Relaxed structures from a DFT study of these cases:
- the reaction O-H* + Hf(NMe2)4 → O-Hf(NMe2)3* + HNMe2 (Hf(NMe2)4 = tetrakis(dimethylamido)hafnium) at a full inhibitor layer of acetic acid (bound by AcOH + OH* → C2H3O2* + H2O; 4.1 per nm²), less one molecule per cell, on amorphous TiO2 with 4.1 OH per nm²
- the reaction [C2H3O2]* + Hf(NMe2)4 → NMe2* + [C2H3O2]Hf(NMe2)3* (Hf(NMe2)4 = tetrakis(dimethylamido)hafnium) at a full inhibitor layer of acetic acid (bound by AcOH + OH* → C2H3O2* + H2O; 4.1 per nm²), less one molecule per cell, on amorphous TiO2 with 4.1 OH per nm²
- the reaction [C2H3O2]* + Hf(NMe2)4 → NMe2* + [C2H3O2]Hf(NMe2)3* (Hf(NMe2)4 = tetrakis(dimethylamido)hafnium) at a full inhibitor layer of acetic acid (bound by AcOH + OH* → C2H3O2* + H2O; 4.1 per nm²) on amorphous TiO2 with 4.1 OH per nm²
- tetrakis(dimethylamido)hafnium adsorbed on a full inhibitor layer of acetic acid (bound by AcOH + OH* → C2H3O2* + H2O; 4.1 per nm²) on amorphous TiO2 with 4.1 OH per nm²
- tetrakis(dimethylamido)hafnium adsorbed on a full inhibitor layer of acetic acid (bound by AcOH + OH* → C2H3O2* + H2O; 4.1 per nm²), less one molecule per cell, on amorphous TiO2 with 4.1 OH per nm²

They can include metastable forms and reference structures, such as a clean host or a free molecule. Learned potentials proposed many of the starting structures, and made any amorphous part.

A slab (C20H42HfN4O81Ti36), relaxed in r2SCAN+rVV10 with the first 47 atoms held:
184
Lattice="13 0 0 -6.5 11.2583 0 0 0 32.5" pbc="T T F"
O 7.145 3.862 6
O -3.152 5.491 6.403
O 4.19 3.112 6.476
O 3.922 0.177 6.751
Ti 8.773 4.061 6.781
O -2.293 8.465 6.923
O 9.6 2.466 7.042
Ti 5.65 3.967 7.07
Ti -2.344 6.75 7.476
Ti 3.905 1.723 7.724
O 5.365 5.664 7.66
Ti -2.189 10.043 7.885
O -0.652 6.258 7.987
Ti 9.406 1.253 8.396
O 8.118 4.448 8.43
O 4.618 8.38 8.356
O 4.009 11.092 8.418
O 5.609 2.754 8.466
O 7.615 0.843 8.588
O 2.293 1.978 8.579
O -0.467 9.516 8.633
O -3.709 9.711 8.83
Ti 5.281 6.845 9.042
O 4.681 0.531 9.054
O -3.212 6.684 9.059
O 7.301 7.459 9.077
O 1.489 4.777 9.332
O 6.505 10.214 9.358
Ti 4.756 9.804 9.48
Ti 6.247 1.338 9.596
Ti 8.244 5.801 9.605
Ti 0.101 5.889 9.558
Ti -5.105 9.102 9.731
O 9.809 2.031 9.945
O 3.756 6.204 9.909
Ti 1.299 1.832 10.098
Ti 0.307 9.35 10.187
O 2.165 9.78 10.227
O -0.526 1.768 10.281
O 6.402 5.481 10.282
O 0.693 7.411 10.531
Ti 2.87 4.807 10.566
O -1.097 5.112 10.661
O 4.293 3.589 10.766
O 5.373 8.192 10.752
O -0.17 11.157 10.923
O 1.778 0.325 10.963
O 8.952 4.962 11.119
Ti 10.96 1.411 11.188
O 6.761 2.589 11.186
O 4.358 10.731 11.24
O 1.827 3.09 11.311
O -1.357 8.933 11.305
O -4.364 8.7 11.393
Ti 5.782 4.281 11.458
Ti -2.418 4.821 11.851
Ti 2.651 10.185 11.927
O 1.953 5.509 12.096
O 8.831 0.768 12.22
O 3.159 8.153 12.244
O 10.848 2.927 12.251
O 4.677 5.761 12.295
Ti 1.577 7.332 12.279
Ti -2.837 8.523 12.289
O 0.933 9.322 12.336
Ti 5.155 7.685 12.42
O -2.469 6.689 12.493
Ti 2.322 0.2 12.731
Ti -0.681 10.353 12.69
Ti 7.476 1.826 12.77
O -2.585 10.524 12.793
O 6.846 7.23 12.973
Ti 1.811 3.514 13.167
O 6.082 4.071 13.415
O 6.295 0.692 13.473
O 5.533 9.307 13.509
O 11.417 0.932 13.61
O 2.287 1.788 13.585
O 0.153 3.716 13.68
O -5.18 10.387 13.686
O -2.302 4.668 13.786
O -3.709 8.155 14.045
Ti 7.449 8.575 14.026
O 3.021 10.007 14.014
Ti -1.453 2.834 14.117
Ti 4.601 5.188 14.075
O 1.282 7.384 14.134
O -0.872 9.057 14.126
O 8.159 2.704 14.277
O 3.1 4.303 14.285
Ti -3.021 6.305 14.326
O 4.254 7.095 14.383
Ti 4.775 10.642 14.54
O 8.356 5.601 14.8
Ti 2.904 8.399 14.96
Ti 7.171 4.283 15.124
Ti -0.252 7.842 15.282
O -1.671 6.774 15.441
O -0.039 2.065 15.545
H 3.995 1.036 15.644
O 10.511 2.836 15.591
O 5.696 5.459 15.644
O 5.786 2.739 15.691
O 6.859 8.085 15.7
H -1.416 10.889 15.836
O 6.209 11.108 15.782
C 0.293 0.97 16.026
C 6.017 1.55 16.018
O 4.316 8.985 15.976
Ti 8.864 2.242 16.072
O 1.408 9.161 16.114
O 10.065 0.299 16.17
C 4.848 0.633 16.186
O 7.191 1.081 16.237
Ti 5.321 7.33 16.157
O 2.927 6.887 16.447
O 8.058 3.685 16.65
O 0.752 6.471 16.614
H 2.068 1.777 16.899
C 1.944 6.175 16.852
H -4.521 11.242 16.88
C 1.422 0.91 17.008
O -0.538 8.882 17.02
H -2.98 5.425 17.137
H 4.599 0.568 17.249
C 0.652 9.266 17.154
H 3.198 4.512 17.318
C 10.173 0.477 17.427
H -1.048 3.831 17.467
H 1.445 4.254 17.622
C 2.268 4.963 17.666
H 5.394 10.525 17.766
O 9.437 1.403 17.92
H 0.996 0.909 18.016
O 5.458 7.186 17.999
H 5.549 3.355 18.204
C -3.052 5.425 18.232
H 1.459 10.812 18.315
C 4.561 10.95 18.315
C 1.171 9.767 18.438
C -1.278 3.853 18.543
H 8.916 5.673 18.5
H -2.4 6.235 18.597
H 6.679 4.607 18.701
H 2.413 5.283 18.701
H 2.05 9.177 18.711
H 3.985 10.12 18.733
N 10.327 4.145 18.784
H -1.008 2.878 18.966
C 6.154 3.715 19.05
H -0.62 4.611 19
H 11.363 0.329 19.147
H 5.907 0.995 19.133
C 4.915 7.44 19.188
H 0.405 9.687 19.204
O 3.757 7.777 19.326
N 7.085 2.719 19.518
H 5.453 4.019 19.848
Hf 9.085 2.976 19.902
C 6.409 1.525 19.96
H 6.426 6.351 20.25
H 6.649 8.088 20.219
C 5.895 7.302 20.315
H 7.11 0.818 20.417
H 2.526 11.029 20.595
H 5.637 1.744 20.717
N 10.107 1.533 20.969
H -2.455 5.513 20.993
C 9.753 0.175 21.303
N 8.788 4.424 21.338
H 5.388 7.395 21.271
H 4.127 10.761 21.28
H -1.61 3.074 21.616
C 9.733 5.449 21.719
H 12.067 1.447 21.77
H 9.252 6.44 21.776
C 11.139 2.036 21.856
H 6.956 3.629 21.99
H 9.318 0.092 22.312
C 7.703 4.365 22.295
H 7.196 5.34 22.394
H -2.824 5.26 22.711
H 10.832 2.01 22.913
H 8.054 4.094 23.304

A slab (C20H42HfN4O81Ti36), relaxed in r2SCAN+rVV10 with the first 47 atoms held:
184
Lattice="13 0 0 -6.5 11.2583 0 0 0 32.5" pbc="T T F"
O 7.145 3.862 6
O -3.152 5.491 6.403
O 4.19 3.112 6.476
O 3.922 0.177 6.751
Ti 8.773 4.061 6.781
O -2.293 8.465 6.923
O 9.6 2.466 7.042
Ti 5.65 3.967 7.07
Ti -2.344 6.75 7.476
Ti 3.905 1.723 7.724
O 5.365 5.664 7.66
Ti -2.189 10.043 7.885
O -0.652 6.258 7.987
Ti 9.406 1.253 8.396
O 8.118 4.448 8.43
O 4.618 8.38 8.356
O 4.009 11.092 8.418
O 5.609 2.754 8.466
O 7.615 0.843 8.588
O 2.293 1.978 8.579
O -0.467 9.516 8.633
O -3.709 9.711 8.83
Ti 5.281 6.845 9.042
O 4.681 0.531 9.054
O -3.212 6.684 9.059
O 7.301 7.459 9.077
O 1.489 4.777 9.332
O 6.505 10.214 9.358
Ti 4.756 9.804 9.48
Ti 6.247 1.338 9.596
Ti 8.244 5.801 9.605
Ti 0.101 5.889 9.558
Ti -5.105 9.102 9.731
O 9.809 2.031 9.945
O 3.756 6.204 9.909
Ti 1.299 1.832 10.098
Ti 0.307 9.35 10.187
O 2.165 9.78 10.227
O -0.526 1.768 10.281
O 6.402 5.481 10.282
O 0.693 7.411 10.531
Ti 2.87 4.807 10.566
O -1.097 5.112 10.661
O 4.293 3.589 10.766
O 5.373 8.192 10.752
O -0.17 11.157 10.923
O 1.778 0.325 10.963
O 8.955 4.966 11.122
Ti 10.959 1.415 11.19
O 6.765 2.587 11.187
O 4.355 10.735 11.24
O 1.825 3.091 11.31
O -1.357 8.935 11.302
O -4.368 8.709 11.398
Ti 5.786 4.275 11.455
Ti -2.414 4.825 11.856
Ti 2.648 10.194 11.929
O 1.953 5.508 12.096
O 8.829 0.776 12.222
O 10.853 2.929 12.258
O 4.684 5.75 12.296
Ti 1.569 7.331 12.278
O 3.155 8.149 12.264
Ti -2.834 8.526 12.288
O 0.931 9.323 12.334
Ti 5.155 7.682 12.419
O -2.463 6.694 12.495
Ti 2.326 0.205 12.729
Ti -0.677 10.358 12.688
Ti 7.481 1.842 12.785
O -2.583 10.527 12.791
O 6.848 7.229 12.96
Ti 1.815 3.514 13.165
O 6.09 4.05 13.418
O 6.305 0.696 13.475
O 5.529 9.301 13.502
O 11.419 0.93 13.618
O 2.301 1.793 13.581
O 0.162 3.714 13.695
O -5.189 10.406 13.687
O -2.289 4.678 13.791
O -3.712 8.163 14.035
Ti 7.449 8.589 13.998
O 3.015 10.008 14.005
Ti -1.442 2.833 14.126
Ti 4.614 5.169 14.071
O 1.265 7.382 14.129
O -0.877 9.059 14.126
O 8.171 2.714 14.296
O 3.107 4.298 14.282
Ti -3.022 6.311 14.328
O 4.257 7.077 14.377
Ti 4.762 10.64 14.544
O 8.356 5.603 14.798
Ti 2.891 8.38 14.926
Ti 7.186 4.279 15.134
Ti -0.272 7.847 15.299
O -0.02 2.028 15.538
O -1.717 6.804 15.478
O 10.538 2.856 15.605
O 5.706 5.453 15.638
H 4.025 1.009 15.73
O 5.799 2.733 15.734
O 6.87 8.094 15.675
H -1.332 10.897 15.689
O 6.178 11.081 15.812
C 0.309 0.926 16.007
C 6.053 1.544 16.043
O 4.308 8.966 15.956
Ti 8.896 2.27 16.109
Ti 5.334 7.343 16.116
O 1.405 9.176 16.074
O 10.061 0.285 16.152
C 4.919 0.58 16.175
O 7.237 1.099 16.265
O 2.892 6.896 16.45
O 0.715 6.475 16.555
O 8.074 3.715 16.679
H -4.456 11.173 16.714
H 2.14 1.708 16.771
C 1.906 6.141 16.77
C 1.501 0.84 16.907
O -0.507 8.899 17.045
H 3.154 4.448 17.098
C 0.684 9.294 17.134
H 4.741 0.369 17.232
H 1.389 4.142 17.233
C 10.176 0.498 17.406
C 2.197 4.844 17.436
H 1.164 0.811 17.946
O 9.503 1.458 17.89
H 4.813 10.004 17.902
O 5.52 7.132 17.952
H 3.985 2.421 18.079
H 1.289 10.931 18.293
C 4.557 10.974 18.314
C 1.239 9.843 18.388
H 11.974 0.291 18.461
H 2.266 5.006 18.521
H 2.248 9.458 18.531
H 6.978 4.789 18.613
C 5.527 6.276 18.947
H 6.397 2.425 18.96
H 7.659 6.356 19.029
C 3.712 2.311 19.141
H 0.601 9.58 19.228
H 2.7 2.715 19.258
C 6.85 5.664 19.258
H 4.076 10.894 19.288
H 3.659 1.228 19.353
O 4.493 6.024 19.555
H 1.098 6.699 19.555
C 5.947 2.376 19.966
N 4.64 2.985 20.013
H 0.254 4.424 20.013
H 5.905 1.309 20.246
H 6.869 5.341 20.298
H 2.591 7.236 20.344
C 1.697 6.626 20.482
H 6.636 2.869 20.657
N 2.042 5.256 20.792
C 0.838 4.462 20.949
H 1.085 3.439 21.24
Hf 3.924 4.473 21.232
H 1.089 7.081 21.28
H 4.797 7.469 21.614
H 0.172 4.876 21.721
H 3.878 1.321 21.924
H 6.52 7.258 21.972
N 5.299 5.554 22.324
C 5.5 6.984 22.296
N 3.341 3.178 22.716
C 3.405 1.742 22.812
H 2.404 1.29 22.914
H 7.218 5.075 23.092
C 6.149 4.93 23.318
H 5.357 7.431 23.291
H 5.957 3.856 23.366
H 3.983 1.415 23.692
H 2.685 4.842 23.823
C 2.732 3.751 23.898
H 1.704 3.386 24.048
H 5.976 5.346 24.322
H 3.298 3.507 24.811

A slab (C20H42HfN4O81Ti36), relaxed in r2SCAN+rVV10 with the first 47 atoms held:
184
Lattice="13 0 0 -6.5 11.2583 0 0 0 32.5" pbc="T T F"
O 7.145 3.862 6
O -3.152 5.491 6.403
O 4.19 3.112 6.476
O 3.922 0.177 6.751
Ti 8.773 4.061 6.781
O -2.293 8.465 6.923
O 9.6 2.466 7.042
Ti 5.65 3.967 7.07
Ti -2.344 6.75 7.476
Ti 3.905 1.723 7.724
O 5.365 5.664 7.66
Ti -2.189 10.043 7.885
O -0.652 6.258 7.987
Ti 9.406 1.253 8.396
O 8.118 4.448 8.43
O 4.618 8.38 8.356
O 4.009 11.092 8.418
O 5.609 2.754 8.466
O 7.615 0.843 8.588
O 2.293 1.978 8.579
O -0.467 9.516 8.633
O -3.709 9.711 8.83
Ti 5.281 6.845 9.042
O 4.681 0.531 9.054
O -3.212 6.684 9.059
O 7.301 7.459 9.077
O 1.489 4.777 9.332
O 6.505 10.214 9.358
Ti 4.756 9.804 9.48
Ti 6.247 1.338 9.596
Ti 8.244 5.801 9.605
Ti 0.101 5.889 9.558
Ti -5.105 9.102 9.731
O 9.809 2.031 9.945
O 3.756 6.204 9.909
Ti 1.299 1.832 10.098
Ti 0.307 9.35 10.187
O 2.165 9.78 10.227
O -0.526 1.768 10.281
O 6.402 5.481 10.282
O 0.693 7.411 10.531
Ti 2.87 4.807 10.566
O -1.097 5.112 10.661
O 4.293 3.589 10.766
O 5.373 8.192 10.752
O -0.17 11.157 10.923
O 1.778 0.325 10.963
O 8.952 4.966 11.122
Ti 10.961 1.416 11.191
O 6.763 2.587 11.187
O 4.355 10.736 11.24
O 1.827 3.09 11.312
O -1.359 8.935 11.305
O -4.364 8.702 11.393
Ti 5.786 4.276 11.456
Ti -2.417 4.825 11.853
Ti 2.648 10.193 11.925
O 1.956 5.506 12.098
O 8.823 0.775 12.224
O 3.158 8.149 12.234
O 10.853 2.933 12.252
O 4.686 5.755 12.295
Ti 1.577 7.333 12.276
Ti -2.837 8.529 12.291
O 0.929 9.323 12.334
Ti 5.154 7.687 12.421
O -2.463 6.694 12.496
Ti 2.322 0.202 12.731
Ti -0.678 10.361 12.687
Ti 7.476 1.84 12.785
O -2.584 10.527 12.794
O 6.847 7.231 12.975
Ti 1.817 3.516 13.167
O 6.088 4.051 13.417
O 6.295 0.698 13.479
O 5.532 9.303 13.504
O 11.422 0.939 13.603
O 2.293 1.79 13.584
O 0.162 3.721 13.692
O -5.181 10.39 13.684
O -2.294 4.673 13.786
O -3.714 8.159 14.046
Ti 7.442 8.579 14.026
O 3.013 9.999 13.995
Ti -1.442 2.843 14.121
Ti 4.611 5.178 14.07
O 1.275 7.391 14.129
O -0.876 9.061 14.131
O 8.174 2.713 14.29
O 3.106 4.299 14.288
Ti -3.017 6.312 14.324
O 4.247 7.089 14.379
Ti 4.768 10.65 14.53
O 8.359 5.604 14.789
Ti 2.89 8.405 14.957
Ti 7.189 4.282 15.131
Ti -0.261 7.842 15.281
O -0.021 2.049 15.545
O -1.685 6.772 15.461
O 10.546 2.86 15.612
O 5.706 5.456 15.63
O 5.805 2.76 15.745
O 6.846 8.089 15.705
H 4.005 1.063 15.761
H -1.396 10.916 15.85
O 6.204 11.094 15.78
C 0.294 0.951 16.029
O 4.302 8.982 15.954
O 10.077 0.28 16.096
C 6.045 1.568 16.058
Ti 8.901 2.265 16.098
Ti 5.307 7.326 16.137
O 1.407 9.162 16.141
C 4.883 0.645 16.249
O 7.222 1.1 16.25
O 2.924 6.866 16.438
O 0.747 6.464 16.57
O 8.097 3.714 16.67
C 1.935 6.148 16.805
H 2.066 1.741 16.924
H -4.538 11.206 16.905
C 1.411 0.88 17.025
O -0.55 8.866 17.022
C 0.628 9.289 17.161
H 4.687 0.537 17.32
H 3.196 4.489 17.292
H 8.181 6.895 17.321
C 10.149 0.425 17.366
H 1.431 4.17 17.409
C 2.225 4.896 17.574
H 9.44 5.677 17.552
H -3.179 7.392 17.78
O 9.476 1.383 17.858
C 9.046 6.625 17.938
H 5.441 10.657 17.869
H 0.974 0.885 18.028
O 5.354 7.148 17.981
H -0.755 5.402 18.149
H -1 2.903 18.282
H 3.987 9.801 18.271
C 4.435 10.798 18.258
H 1.416 10.892 18.276
C 1.09 9.864 18.437
H 2.242 5.152 18.637
H 6.438 3.739 18.698
H 6.807 2.013 18.771
H 1.938 9.277 18.799
C 4.615 7.088 19.088
C -1.01 5.431 19.216
H 0.281 9.844 19.163
N 8.695 6.503 19.343
O 3.627 7.774 19.253
H 4.445 11.206 19.265
C 6.705 2.927 19.376
C -1.204 3.055 19.356
H -1.509 6.388 19.403
H 7.397 8.172 19.386
N -1.856 4.317 19.604
H 11.169 2.228 19.692
H 4.742 5.105 19.798
H -0.067 5.437 19.788
H -3.922 8.53 19.802
H -0.238 2.99 19.886
C 8.284 7.77 19.9
H 5.867 2.759 20.075
N 7.927 3.226 20.076
H 6.207 6.034 20.063
C 5.117 6.09 20.086
Hf 9.254 4.764 20.238
H 8.545 1.212 20.323
C 8.345 2.118 20.914
H 8.049 7.665 20.961
H 4.743 6.331 21.078
H 9.269 2.362 21.458
H 7.59 1.868 21.675
H -1.732 6.004 22.143
N 9.32 5.225 22.218
H 7.396 4.508 22.648
C -2.538 5.834 22.862
C 8.245 4.976 23.154
H -2.794 6.804 23.315
H 7.887 5.907 23.62
H -2.135 5.198 23.667
H 8.56 4.308 23.971

A slab (C12H18O81Ti36), relaxed in r2SCAN+rVV10 with the first 47 atoms held:
147
Lattice="13 0 0 -6.5 11.2583 0 0 0 27.5" pbc="T T F"
O 7.145 3.862 6
O -3.152 5.491 6.403
O 4.19 3.112 6.476
O 3.922 0.177 6.751
Ti 8.773 4.061 6.781
O -2.293 8.465 6.923
O 9.6 2.466 7.042
Ti 5.65 3.967 7.069
Ti -2.344 6.75 7.476
Ti 3.905 1.723 7.724
O 5.365 5.664 7.66
Ti -2.189 10.043 7.885
O -0.652 6.258 7.987
Ti 9.406 1.253 8.396
O 8.118 4.448 8.43
O 4.618 8.38 8.356
O 4.009 11.092 8.418
O 5.609 2.754 8.466
O 7.615 0.843 8.588
O 2.293 1.978 8.579
O -0.467 9.516 8.633
O -3.709 9.711 8.83
Ti 5.281 6.845 9.042
O 4.681 0.531 9.054
O -3.212 6.684 9.059
O 7.301 7.459 9.077
O 1.489 4.777 9.332
O 6.505 10.214 9.357
Ti 4.756 9.804 9.48
Ti 6.247 1.338 9.596
Ti 8.244 5.801 9.605
Ti 0.101 5.889 9.558
Ti -5.105 9.102 9.731
O 9.809 2.031 9.945
O 3.756 6.204 9.909
Ti 1.299 1.832 10.098
Ti 0.307 9.35 10.187
O 2.165 9.78 10.227
O -0.526 1.768 10.281
O 6.402 5.481 10.282
O 0.693 7.411 10.531
Ti 2.87 4.807 10.566
O -1.097 5.112 10.661
O 4.293 3.589 10.766
O 5.373 8.192 10.752
O -0.17 11.157 10.923
O 1.778 0.325 10.963
O 8.952 4.972 11.125
Ti 10.961 1.423 11.195
O 6.764 2.584 11.184
O 4.35 10.741 11.241
O 1.827 3.09 11.312
O -1.357 8.938 11.299
O -4.36 8.713 11.396
Ti 5.79 4.271 11.45
Ti -2.415 4.835 11.858
Ti 2.641 10.225 11.93
O 1.96 5.51 12.094
O 8.822 0.801 12.212
O 10.853 2.943 12.254
O 4.696 5.742 12.294
Ti 1.566 7.327 12.272
Ti -2.83 8.534 12.293
O 0.931 9.33 12.336
Ti 5.171 7.675 12.422
O 3.157 8.161 12.359
O -2.458 6.701 12.5
Ti 2.321 0.201 12.729
Ti -0.676 10.368 12.681
Ti 7.473 1.86 12.796
O -2.582 10.538 12.787
O 6.862 7.231 12.967
Ti 1.824 3.51 13.168
O 6.108 4.034 13.412
O 6.307 0.702 13.482
O 5.535 9.301 13.496
O 11.439 0.946 13.598
O 2.3 1.787 13.585
O 0.172 3.72 13.696
O -5.183 10.399 13.696
O -2.279 4.686 13.793
O -3.711 8.167 14.044
Ti 7.451 8.585 14.022
O 3.017 10.068 13.979
Ti -1.435 2.844 14.12
Ti 4.634 5.149 14.067
O 1.239 7.357 14.103
O -0.896 9.054 14.107
O 8.183 2.714 14.306
O 3.118 4.289 14.284
Ti -3.011 6.319 14.337
O 4.29 7.058 14.364
Ti 4.771 10.651 14.528
O 8.367 5.613 14.803
Ti 2.917 8.386 14.817
Ti 7.205 4.285 15.15
Ti -0.27 7.86 15.281
O -0.007 2.036 15.543
O -1.709 6.808 15.49
O 10.552 2.861 15.605
O 5.714 5.447 15.634
H 4.052 1.029 15.673
O 5.818 2.754 15.746
O 6.858 8.092 15.698
H -1.342 10.896 15.848
O 6.185 11.089 15.8
O 4.286 8.977 15.887
C 0.32 0.93 16
O 1.414 9.158 15.992
O 10.074 0.291 16.133
C 6.063 1.564 16.063
Ti 8.914 2.272 16.116
Ti 5.313 7.336 16.114
C 4.906 0.63 16.214
O 7.24 1.108 16.283
O 2.909 6.884 16.378
O 0.732 6.482 16.563
H -4.425 11.18 16.647
O 8.098 3.72 16.685
H 2.144 1.708 16.791
C 1.925 6.169 16.767
C 1.519 0.826 16.891
O -0.466 8.918 17.024
C 0.741 9.271 17.085
H 4.655 0.541 17.275
H 1.444 4.179 17.33
H 3.203 4.521 17.261
C 10.202 0.487 17.388
C 2.223 4.913 17.528
H 4.866 9.997 17.837
H 1.185 0.733 17.928
O 9.537 1.448 17.885
O 5.365 7.193 17.952
C 1.358 9.746 18.336
H 1.508 10.825 18.257
C 4.579 10.943 18.282
H 11.972 0.279 18.485
H 2.322 9.253 18.475
H 2.212 5.154 18.595
H 5.257 4.83 19.031
C 4.64 6.872 19.024
H 0.7 9.535 19.175
H 4.07 10.797 19.233
O 3.681 7.518 19.38
C 5.165 5.658 19.735
H 6.173 5.868 20.099
H 4.517 5.392 20.565

A slab (C12H18O81Ti36), relaxed in r2SCAN+rVV10 with the first 47 atoms held:
147
Lattice="13 0 0 -6.5 11.2583 0 0 0 27.5" pbc="T T F"
O 7.145 3.862 6
O -3.152 5.491 6.403
O 4.19 3.112 6.476
O 3.922 0.177 6.751
Ti 8.773 4.061 6.781
O -2.293 8.465 6.923
O 9.6 2.466 7.042
Ti 5.65 3.967 7.069
Ti -2.344 6.75 7.476
Ti 3.905 1.723 7.724
O 5.365 5.664 7.66
Ti -2.189 10.043 7.885
O -0.652 6.258 7.987
Ti 9.406 1.253 8.396
O 8.118 4.448 8.43
O 4.618 8.38 8.356
O 4.009 11.092 8.418
O 5.609 2.754 8.466
O 7.615 0.843 8.588
O 2.293 1.978 8.579
O -0.467 9.516 8.633
O -3.709 9.711 8.83
Ti 5.281 6.845 9.042
O 4.681 0.531 9.054
O -3.212 6.684 9.059
O 7.301 7.459 9.077
O 1.489 4.777 9.332
O 6.505 10.214 9.357
Ti 4.756 9.804 9.48
Ti 6.247 1.338 9.596
Ti 8.244 5.801 9.605
Ti 0.101 5.889 9.558
Ti -5.105 9.102 9.731
O 9.809 2.031 9.945
O 3.756 6.204 9.909
Ti 1.299 1.832 10.098
Ti 0.307 9.35 10.187
O 2.165 9.78 10.227
O -0.526 1.768 10.281
O 6.402 5.481 10.282
O 0.693 7.411 10.531
Ti 2.87 4.807 10.566
O -1.097 5.112 10.661
O 4.293 3.589 10.766
O 5.373 8.192 10.752
O -0.17 11.157 10.923
O 1.778 0.325 10.963
O 8.952 4.972 11.125
Ti 10.961 1.423 11.195
O 6.764 2.584 11.184
O 4.35 10.741 11.241
O 1.827 3.091 11.312
O -1.357 8.938 11.299
O -4.36 8.714 11.396
Ti 5.79 4.271 11.45
Ti -2.415 4.835 11.858
Ti 2.641 10.225 11.931
O 1.96 5.51 12.094
O 8.822 0.801 12.212
O 10.854 2.942 12.255
O 4.696 5.742 12.294
Ti 1.566 7.327 12.272
Ti -2.83 8.534 12.292
O 0.931 9.33 12.335
Ti 5.172 7.674 12.422
O 3.157 8.16 12.361
O -2.458 6.701 12.5
Ti 2.322 0.201 12.729
Ti -0.676 10.368 12.681
Ti 7.473 1.861 12.796
O -2.582 10.538 12.786
O 6.862 7.231 12.966
Ti 1.825 3.51 13.168
O 6.109 4.033 13.412
O 6.307 0.702 13.482
O 5.535 9.301 13.496
O 11.438 0.945 13.599
O 2.302 1.788 13.584
O 0.172 3.719 13.698
O -5.182 10.4 13.697
O -2.279 4.686 13.793
O -3.711 8.168 14.043
Ti 7.451 8.586 14.021
O 3.016 10.067 13.979
Ti -1.434 2.843 14.121
Ti 4.636 5.149 14.067
O 1.238 7.357 14.102
O -0.895 9.056 14.108
O 8.185 2.714 14.307
O 3.118 4.289 14.283
Ti -3.011 6.319 14.336
O 4.291 7.057 14.363
Ti 4.77 10.651 14.528
O 8.368 5.613 14.803
Ti 2.917 8.384 14.815
Ti 7.206 4.284 15.15
Ti -0.27 7.861 15.281
O -0.004 2.033 15.542
O -1.71 6.811 15.49
O 10.554 2.861 15.606
O 5.715 5.446 15.634
H 4.054 1.03 15.677
O 5.82 2.753 15.747
O 6.859 8.093 15.697
H -1.34 10.896 15.848
O 6.183 11.086 15.801
O 4.286 8.976 15.887
C 0.321 0.926 15.999
O 1.416 9.157 15.992
O 10.074 0.291 16.134
C 6.066 1.563 16.064
Ti 8.916 2.273 16.116
Ti 5.315 7.337 16.112
C 4.908 0.629 16.216
O 7.242 1.107 16.284
O 2.908 6.88 16.376
O 0.73 6.482 16.561
H -4.411 11.182 16.614
O 8.099 3.72 16.685
H 2.14 1.707 16.803
C 1.923 6.166 16.764
C 1.524 0.816 16.884
O -0.464 8.918 17.026
C 0.745 9.268 17.086
H 4.659 0.537 17.277
H 1.439 4.174 17.316
H 3.198 4.514 17.252
C 10.199 0.486 17.39
C 2.218 4.906 17.519
H 1.197 0.691 17.919
O 9.536 1.448 17.887
O 5.365 7.193 17.95
H 4.828 9.977 17.852
C 1.365 9.735 18.339
H 1.514 10.814 18.267
C 4.571 10.937 18.284
H 11.984 0.252 18.459
H 2.33 9.242 18.472
H 2.205 5.142 18.587
H 5.288 4.803 18.95
C 4.641 6.835 19.012
H 0.71 9.518 19.179
H 4.076 10.822 19.247
O 3.681 7.468 19.387
C 5.17 5.602 19.684
H 6.167 5.812 20.076
H 4.511 5.295 20.491
